Relaxed structures: I4/mmm Pt2Si(101) on Fm-3m Cu(100)

7 cells of Pt2Si(101) on 15 of Cu(100), with [1-2-1] along [03-5]; the film is strained by −0.6% and −2.3% in the plane and +1.8% along its normal. The learned potential PET-MAD placed the film on the substrate, for up to three pairs of terminations. DFT then relaxed up to 6 Å on each side of the interface, with the rest of the substrate held and the rest of the film rigid, and the same atoms of each slab alone.

The interface (105 Cu, 56 Pt and 28 Si atoms), relaxed in r2SCAN+rVV10:
189
Lattice="2.5239 10.0957 0 -10.0957 -2.5239 0 0 0 38.4" pbc="T T F"
Cu -7.572 -0.001 7.274
Cu -5.048 -0.001 7.274
Cu -2.524 -0.001 7.274
Cu -7.572 2.523 7.274
Cu -5.048 2.523 7.274
Cu -2.524 2.523 7.274
Cu 0 2.523 7.274
Cu -7.572 5.047 7.274
Cu -5.048 5.047 7.274
Cu -2.524 5.047 7.274
Cu 0 5.047 7.274
Cu -5.048 7.57 7.274
Cu -2.524 7.57 7.274
Cu 0 7.571 7.274
Cu 2.524 10.094 7.274
Cu -8.834 -1.263 8.992
Cu -6.311 -1.263 8.992
Cu -8.834 1.261 8.992
Cu -6.31 1.261 8.992
Cu -3.787 1.261 8.992
Cu -1.263 1.261 8.992
Cu -6.311 3.784 8.992
Cu -3.787 3.784 8.992
Cu -1.263 3.784 8.992
Cu -6.311 6.308 8.992
Cu -3.787 6.308 8.992
Cu -1.263 6.308 8.992
Cu 1.261 6.308 8.992
Cu -1.263 8.832 8.992
Cu 1.261 8.832 8.992
Cu -7.571 0.001 10.77
Cu -5.047 0.001 10.77
Cu -2.523 0.001 10.77
Cu 0.001 0.001 10.77
Cu -7.571 2.525 10.77
Cu -5.047 2.525 10.77
Cu -2.523 2.525 10.77
Cu 0.001 2.525 10.77
Cu -7.571 5.049 10.77
Cu -5.047 5.049 10.77
Cu -2.523 5.049 10.77
Cu 0.001 5.049 10.77
Cu -5.047 7.573 10.77
Cu -2.523 7.573 10.77
Cu 0.001 7.573 10.77
Cu -8.834 -1.262 12.524
Cu -6.31 -1.262 12.524
Cu -8.834 1.262 12.524
Cu -6.31 1.262 12.524
Cu -3.786 1.262 12.524
Cu -1.262 1.262 12.524
Cu -6.31 3.786 12.524
Cu -3.786 3.786 12.524
Cu -1.262 3.786 12.524
Cu -6.31 6.31 12.524
Cu -3.786 6.31 12.524
Cu -1.262 6.31 12.524
Cu 1.262 6.31 12.524
Cu -1.262 8.834 12.524
Cu 1.262 8.834 12.524
Cu -7.598 0.006 14.289
Cu -5.017 -0.016 14.295
Cu -2.504 -0.005 14.334
Cu -0.028 0.018 14.317
Cu -7.614 2.54 14.294
Cu -5.028 2.519 14.285
Cu -2.498 2.506 14.323
Cu -0.033 2.54 14.331
Cu -5.043 5.047 14.289
Cu -2.486 5.027 14.32
Cu -7.609 5.074 14.316
Cu -0.018 5.061 14.333
Cu -5.056 7.571 14.289
Cu -2.484 7.552 14.303
Cu 0.013 7.571 14.339
Cu -6.307 -1.28 16.004
Cu -6.29 1.26 15.978
Cu -3.725 3.749 16.04
Cu -6.359 3.796 15.987
Cu -3.762 6.298 16.023
Cu -8.849 -1.256 16.073
Cu -3.785 1.236 16.123
Cu -8.905 1.292 16.071
Cu -6.331 6.339 16.052
Cu -1.213 8.824 16.114
Cu -1.276 1.289 16.176
Cu -1.216 6.27 16.168
Cu 1.237 6.365 16.194
Cu 1.266 8.849 16.21
Cu -1.278 3.783 16.276
Cu -7.535 0.026 17.623
Cu -5.045 5.007 17.561
Cu -7.534 2.477 17.706
Cu -5.128 2.581 17.731
Cu -2.563 7.58 17.669
Cu -9.988 -2.482 17.828
Cu -5.12 -0.068 17.892
Cu -2.616 0.031 17.96
Cu -2.647 2.485 17.993
Cu 0.082 2.51 18.028
Cu -5.01 7.515 17.978
Cu 0.017 5.049 18.053
Cu -7.476 5.087 18.057
Cu -2.607 5.131 18.066
Cu 0.092 7.598 18.119
Pt -7.947 -0.742 19.888
Pt -4.594 1.448 19.867
Pt -8.311 3.323 19.881
Pt -1.408 3.656 19.867
Pt -5.019 5.456 19.924
Pt 1.438 9.686 19.931
Pt -1.779 7.592 19.959
Si -5.639 -0.585 20.529
Si -2.339 1.561 20.541
Si -5.974 3.358 20.476
Si 0.88 3.736 20.5
Si -2.741 5.543 20.61
Si -6.365 7.316 20.564
Si 0.484 7.686 20.666
Pt -3.351 -0.457 21.544
Pt -6.944 1.347 21.451
Pt -0.109 1.698 21.502
Pt -3.696 3.493 21.498
Pt -7.29 5.282 21.535
Pt -0.454 5.637 21.548
Pt -4.066 7.487 21.527
Pt -5.625 -0.557 23.113
Pt -2.368 1.595 23.12
Pt -5.969 3.375 23.102
Pt 0.891 3.739 23.105
Pt -2.737 5.551 23.13
Pt -6.338 7.361 23.118
Pt 0.52 7.712 23.147
Si -6.928 1.333 23.942
Si -3.329 -0.465 23.971
Si -0.078 1.692 23.958
Si -3.687 3.492 23.955
Si -7.276 5.295 23.968
Si -0.438 5.649 23.975
Si -4.043 7.47 23.964
Pt -7.88 -0.727 24.795
Pt -4.635 1.437 24.795
Pt -8.241 3.239 24.795
Pt -1.39 3.6 24.795
Pt -4.995 5.403 24.795
Pt -1.75 7.566 24.795
Pt 1.495 9.73 24.795
Pt -3.251 -0.565 26.447
Pt -6.856 1.237 26.447
Pt -0.005 1.598 26.447
Pt -3.611 3.401 26.447
Pt -7.217 5.204 26.447
Pt -0.366 5.564 26.447
Pt -3.972 7.367 26.447
Si -7.808 -0.823 27.279
Si -4.563 1.34 27.279
Si -8.169 3.143 27.279
Si -1.318 3.504 27.279
Si -4.924 5.306 27.279
Si -1.679 7.47 27.279
Si 1.566 9.633 27.279
Pt -5.511 -0.729 28.12
Pt -9.116 1.074 28.12
Pt -2.266 1.435 28.12
Pt -5.871 3.238 28.12
Pt -2.626 5.401 28.12
Pt -6.232 7.204 28.12
Pt 0.619 7.564 28.12
Pt -7.79 -0.836 29.713
Pt -4.545 1.327 29.713
Pt -8.15 3.13 29.713
Pt -1.3 3.491 29.713
Pt -4.905 5.293 29.713
Pt -1.66 7.457 29.713
Pt 1.585 9.62 29.713
Si -5.513 -0.696 30.682
Si -9.119 1.107 30.682
Si -2.268 1.468 30.682
Si -5.874 3.27 30.682
Si -2.629 5.434 30.682
Si -6.234 7.237 30.682
Si 0.616 7.597 30.682
Pt -3.226 -0.591 31.23
Pt -6.831 1.211 31.23
Pt 0.019 1.572 31.23
Pt -3.586 3.375 31.23
Pt -7.192 5.178 31.23
Pt -0.341 5.538 31.23
Pt -3.947 7.341 31.23

The strained slab of I4/mmm Pt2Si(101) alone (56 Pt and 28 Si atoms), relaxed in r2SCAN+rVV10:
84
Lattice="2.5239 10.0957 0 -10.0957 -2.5239 0 0 0 25.6" pbc="T T F"
Pt -7.907 -0.724 7.191
Pt -4.662 1.44 7.191
Pt -8.268 3.242 7.191
Pt -1.417 3.603 7.191
Pt -5.022 5.406 7.191
Pt -1.777 7.569 7.191
Pt 1.468 9.733 7.191
Si -5.616 -0.62 7.763
Si -2.371 1.544 7.763
Si -5.977 3.347 7.763
Si 0.874 3.707 7.763
Si -2.732 5.51 7.763
Si -6.338 7.313 7.763
Si 0.513 7.673 7.763
Pt -3.337 -0.483 8.694
Pt -6.943 1.319 8.694
Pt -0.092 1.68 8.694
Pt -3.697 3.483 8.694
Pt -7.303 5.286 8.694
Pt -0.452 5.646 8.694
Pt -4.058 7.449 8.694
Pt -5.613 -0.588 10.297
Pt -2.368 1.576 10.297
Pt -5.973 3.379 10.297
Pt 0.877 3.739 10.297
Pt -2.728 5.542 10.297
Pt -6.334 7.345 10.297
Pt 0.517 7.705 10.297
Si -3.321 -0.482 11.143
Si -6.927 1.321 11.143
Si -0.076 1.681 11.143
Si -3.682 3.484 11.143
Si -7.288 5.287 11.143
Si -0.437 5.648 11.143
Si -4.042 7.45 11.143
Pt -7.88 -0.736 11.975
Pt -4.635 1.427 11.975
Pt -8.241 3.23 11.975
Pt -1.39 3.591 11.975
Pt -4.996 5.393 11.975
Pt -1.751 7.557 11.975
Pt 1.494 9.72 11.975
Pt -3.251 -0.575 13.627
Pt -6.856 1.228 13.627
Pt -0.006 1.589 13.627
Pt -3.611 3.391 13.627
Pt -7.217 5.194 13.627
Pt -0.366 5.555 13.627
Pt -3.972 7.357 13.627
Si -7.809 -0.833 14.459
Si -4.564 1.331 14.459
Si -8.169 3.134 14.459
Si -1.319 3.494 14.459
Si -4.924 5.297 14.459
Si -1.679 7.46 14.459
Si 1.566 9.624 14.459
Pt -5.511 -0.738 15.3
Pt -9.117 1.065 15.3
Pt -2.266 1.425 15.3
Pt -5.872 3.228 15.3
Pt -2.627 5.392 15.3
Pt -6.232 7.194 15.3
Pt 0.619 7.555 15.3
Pt -7.79 -0.845 16.893
Pt -4.545 1.318 16.893
Pt -8.15 3.121 16.893
Pt -1.3 3.481 16.893
Pt -4.905 5.284 16.893
Pt -1.66 7.447 16.893
Pt 1.585 9.611 16.893
Si -5.513 -0.705 17.862
Si -9.119 1.098 17.862
Si -2.268 1.458 17.862
Si -5.874 3.261 17.862
Si -2.629 5.424 17.862
Si -6.235 7.227 17.862
Si 0.616 7.588 17.862
Pt -3.226 -0.601 18.411
Pt -6.832 1.202 18.411
Pt 0.019 1.563 18.411
Pt -3.587 3.365 18.411
Pt -7.192 5.168 18.411
Pt -0.341 5.529 18.411
Pt -3.947 7.332 18.411
